Relaxed surfaces of Cs2PtTe2S (P-1)

Miller indices refer to the conventional cell with roughly a = 7.3 Å, b = 8.9 Å, c = 7.4 Å, alpha = 87.2°, beta = 104.1°, gamma = 109.4°. A slab's termination, or an adsorbate's site, needn't be the most stable one. Unless it was free, the lattice is the bulk crystal's, which may come from another functional.

A (001) slab (8 Cs, 4 Pt, 4 S and 8 Te atoms), relaxed in r2SCAN+rVV10:
24
Lattice="7.2553 0 0 2.9466 8.3306 0 0 0 28.4648" pbc="T T F"
Cs 4.144 5.047 8.193
S 9.286 7.725 8.599
Te 7.761 5.803 8.828
Cs 3.264 1.028 9.101
Te 7.026 2.45 9.51
Pt 7.219 0.042 10.628
Pt 8.683 4.202 10.634
Te 3.181 5.931 11.657
Cs 6.968 7.353 12.413
Te 2.33 2.636 12.477
S 0.862 0.652 12.661
Cs 5.927 3.323 13.043
Cs 2.483 5.403 15.422
S 7.547 8.073 15.803
Te 6.079 6.09 15.988
Cs 1.441 1.373 16.052
Te 5.229 2.795 16.808
Pt 5.499 0.353 17.837
Pt 6.982 4.524 17.831
Te 8.638 6.276 18.955
Cs 5.145 7.698 19.364
Te 7.904 2.923 19.637
S 6.378 1.001 19.866
Cs 4.266 3.679 20.271

A (100) slab (8 Cs, 4 Pt, 4 S and 8 Te atoms), relaxed in r2SCAN+rVV10:
24
Lattice="7.4044 0 0 0.2685 8.8323 0 0 0 27.426" pbc="T T F"
Cs 2.168 1.78 8.393
Te 6.002 3.316 8.592
Cs 3.251 6.266 8.714
Te 6.954 6.698 9.047
S 5.558 0.967 9.281
Pt 7.34 0.039 10.43
Pt 7.494 4.462 10.375
S 2.027 7.96 11.519
Te 0.668 2.242 11.749
Cs 4.446 2.725 12.058
Te 1.656 5.577 12.096
Cs 5.315 6.886 12.596
Cs 0.87 8.411 14.83
Te 4.261 0.889 15.33
Cs 1.471 3.74 15.368
Te 5.248 4.223 15.677
S 4.158 7.337 15.907
Pt 5.981 6.427 16.996
Pt 5.827 2.004 17.051
S 0.358 5.498 18.145
Te 6.635 8.599 18.379
Cs 2.666 0.199 18.712
Te 7.319 3.15 18.834
Cs 3.749 4.686 19.033

A (10-1) slab (8 Cs, 4 Pt, 4 S and 8 Te atoms), relaxed in r2SCAN+rVV10:
24
Lattice="8.8363 0 0 2.1944 8.7545 0 0 0 28.6453" pbc="T T F"
Cs 5.181 4.422 8.565
Cs 8.746 8.457 9.66
S 7.515 2.943 10.682
Te 1.891 3.408 11.388
Te 2.902 7.157 11.445
Pt 8.522 4.856 11.51
Te 6.312 6.349 11.489
Pt 4.09 4.88 11.593
Te 5.318 2.609 11.75
S 9.488 6.752 12.395
Cs 3.277 0.439 13.841
Cs 8.134 1.114 13.803
Cs 6.669 4.632 14.843
Cs 2.691 5.307 14.804
S 7.509 7.749 16.25
Te 9.486 3.137 16.896
Pt 1.877 0.866 17.052
Pt 6.282 0.89 17.135
Te 5.26 7.344 17.2
Te 10.686 8.152 17.156
Te 4.076 2.338 17.258
S 7.289 2.803 17.964
Cs 8.252 6.044 18.985
Cs 0.786 1.324 20.08

A (20-1) slab (16 Cs, 8 Pt, 8 S and 16 Te atoms), relaxed in r2SCAN+rVV10:
48
Lattice="8.8363 0 0 1.9695 14.6985 0 0 0 32.043" pbc="T T F"
Cs 5.117 5.317 8.409
Te 2.805 8.837 10.003
Te 6.243 8.109 10.384
S 9.356 8.823 10.941
S 7.414 4.659 11.047
Pt 8.432 6.727 11.025
Pt 4.01 6.843 11.121
Cs 6.452 1.448 11.206
Te 1.816 5.373 11.511
Cs 5.464 11.477 11.494
Cs 9.946 11.992 11.582
Te 5.214 4.809 12.163
Te 0.711 0.556 13.265
Te 6.13 14.523 13.663
Cs 2.439 8.398 13.797
Cs 6.673 7.779 14.099
Pt 3.911 13.231 14.31
S 7.343 0.674 14.377
S 7.445 11.156 14.44
Pt 8.339 13.276 14.426
Cs 8.169 4.144 14.503
Cs 3.222 3.281 14.826
Te 5.11 11.146 15.24
Te 1.72 11.989 15.181
Te 9.469 7.183 16.803
Te 4.022 6.34 16.862
Cs 0.551 0.349 17.217
Cs 6.409 14.185 17.54
Pt 6.239 5.053 17.617
S 7.133 7.173 17.603
S 5.266 2.956 17.666
Pt 1.831 5.097 17.733
Cs 7.905 10.549 17.944
Cs 3.303 9.931 18.246
Te 8.449 3.805 18.38
Te 3.062 3.075 18.778
Te 9.364 13.519 19.88
Cs 4.632 6.337 20.461
Cs 9.115 6.852 20.549
Te 3.926 12.956 20.532
Cs 6.157 2.182 20.837
Pt 1.732 11.486 20.922
Pt 6.146 11.602 21.018
S 7.164 13.669 20.996
S 5.223 9.505 21.102
Te 8.335 10.22 21.66
Te 2.937 9.492 22.04
Cs 9.462 13.012 23.634

A (010) slab (16 Cs, 8 Pt, 8 S and 16 Te atoms), relaxed in r2SCAN+rVV10 with the first 22 atoms held:
48
Lattice="7.4044 0 0 3.5125 14.079 0 0 0 33.0159" pbc="T T F"
Cs 3.143 3.606 13.324
Cs 4.899 10.645 13.324
Te 1.612 0.207 14.033
Te 6.884 3.455 14.017
Te 3.369 7.247 14.033
Te 8.64 10.494 14.017
Cs 5.287 0.246 15.446
Cs 7.043 7.285 15.446
S 2.076 1.632 15.998
S 3.832 8.672 15.998
Pt 7.673 2.97 16.508
Pt 9.429 10.009 16.508
S 5.866 4.308 17.018
S 7.622 11.347 17.018
Cs 2.654 5.694 17.57
Cs 4.411 12.733 17.57
Te 1.057 2.485 18.999
Te 6.329 5.733 18.983
Te 2.814 9.524 18.999
Te 8.085 12.772 18.983
Cs 4.798 2.334 19.692
Cs 6.555 9.373 19.692
S 4.532 0.267 7.606
Cs 2.479 2.863 8.747
S 7.249 8.724 8.701
Cs 3.524 9.628 8.728
Pt 6.242 0.719 8.832
Te 6.294 2.686 10.441
Te 4.234 13.939 10.408
Te 7.669 9.793 10.766
Te 2.691 6.521 10.855
Cs 6.409 6.327 11.116
Cs 7.907 13.446 11.357
Pt 7.608 1.557 12.38
Pt 9.278 8.544 12.388
Pt 7.824 4.436 20.628
Pt 9.494 11.422 20.636
Cs 5.303 13.613 21.659
Cs 3.288 6.653 21.9
Te 2.029 3.186 22.25
Te 7.006 6.459 22.161
Te 3.404 10.293 22.575
Te 8.976 13.119 22.608
Pt 3.455 12.26 24.184
Cs 6.174 3.352 24.288
S 2.449 4.256 24.315
Cs 7.218 10.116 24.268
S 5.165 12.713 25.41

A (001) slab (12 Cs, 6 Pt, 6 S and 12 Te atoms), relaxed in r2SCAN+rVV10 with the first 12 atoms held:
36
Lattice="7.2553 0 0 2.9466 8.3306 0 0 0 35.6381" pbc="T T F"
Cs 2.467 5.401 15.363
S 7.549 8.102 15.773
Te 6.054 6.146 15.986
Cs 1.428 1.365 16.107
Te 5.183 2.834 16.801
Pt 5.463 0.395 17.819
Pt 6.936 4.561 17.819
Te 8.689 6.288 18.838
Cs 5.189 7.756 19.531
Te 7.818 2.975 19.652
S 6.323 1.019 19.865
Cs 4.15 3.72 20.275
Cs 4.146 5.024 8.182
S 9.286 7.702 8.605
Te 7.764 5.779 8.833
Cs 3.257 1.006 9.107
Te 7.019 2.427 9.523
Pt 7.218 0.018 10.635
Pt 8.684 4.176 10.64
Te 3.195 5.902 11.644
Cs 6.968 7.334 12.401
Te 2.325 2.61 12.488
S 0.856 0.627 12.673
Cs 5.925 3.307 13.054
Cs 7.947 5.815 22.585
S 2.814 0.163 22.965
Te 4.292 6.511 23.15
Cs 6.905 1.787 23.237
Te 3.422 3.22 23.994
Pt 3.708 0.772 25.003
Pt 5.189 4.945 24.999
Te 6.853 6.694 26.115
Cs 3.36 8.115 26.531
Te 6.108 3.343 26.805
S 4.586 1.42 27.033
Cs 2.471 4.097 27.456

A (100) slab (12 Cs, 6 Pt, 6 S and 12 Te atoms), relaxed in r2SCAN+rVV10 with the first 12 atoms held:
36
Lattice="7.4044 0 0 0.2685 8.8323 0 0 0 34.0556" pbc="T T F"
Cs 0.898 8.382 14.82
Te 4.304 0.893 15.258
Cs 1.387 3.68 15.358
Te 5.128 4.283 15.734
S 4.11 7.396 15.94
Pt 5.782 2.049 17.028
Pt 5.917 6.465 17.028
S 0.319 5.535 18.116
Te 6.705 8.648 18.322
Cs 2.774 0.418 18.698
Te 7.26 3.205 18.798
Cs 3.531 4.549 19.236
Cs 2.181 1.703 8.386
Te 6.029 3.274 8.571
Cs 3.222 6.188 8.71
Te 6.928 6.667 9.058
S 5.554 0.945 9.299
Pt 7.339 0.004 10.431
Pt 7.496 4.428 10.372
S 2.032 7.92 11.503
Te 0.688 2.208 11.736
Cs 4.469 2.765 12.048
Te 1.639 5.548 12.107
Cs 5.301 6.885 12.615
Cs 6.533 6.045 21.44
Te 2.79 7.382 21.948
Cs 7.095 1.333 22.007
Te 3.472 1.89 22.319
S 2.397 5.011 22.553
Pt 4.225 4.094 23.625
Pt 4.337 8.502 23.684
S 6.011 3.153 24.757
Te 4.906 6.264 24.998
Cs 1.207 6.742 25.346
Te 5.535 0.824 25.484
Cs 1.979 2.395 25.67
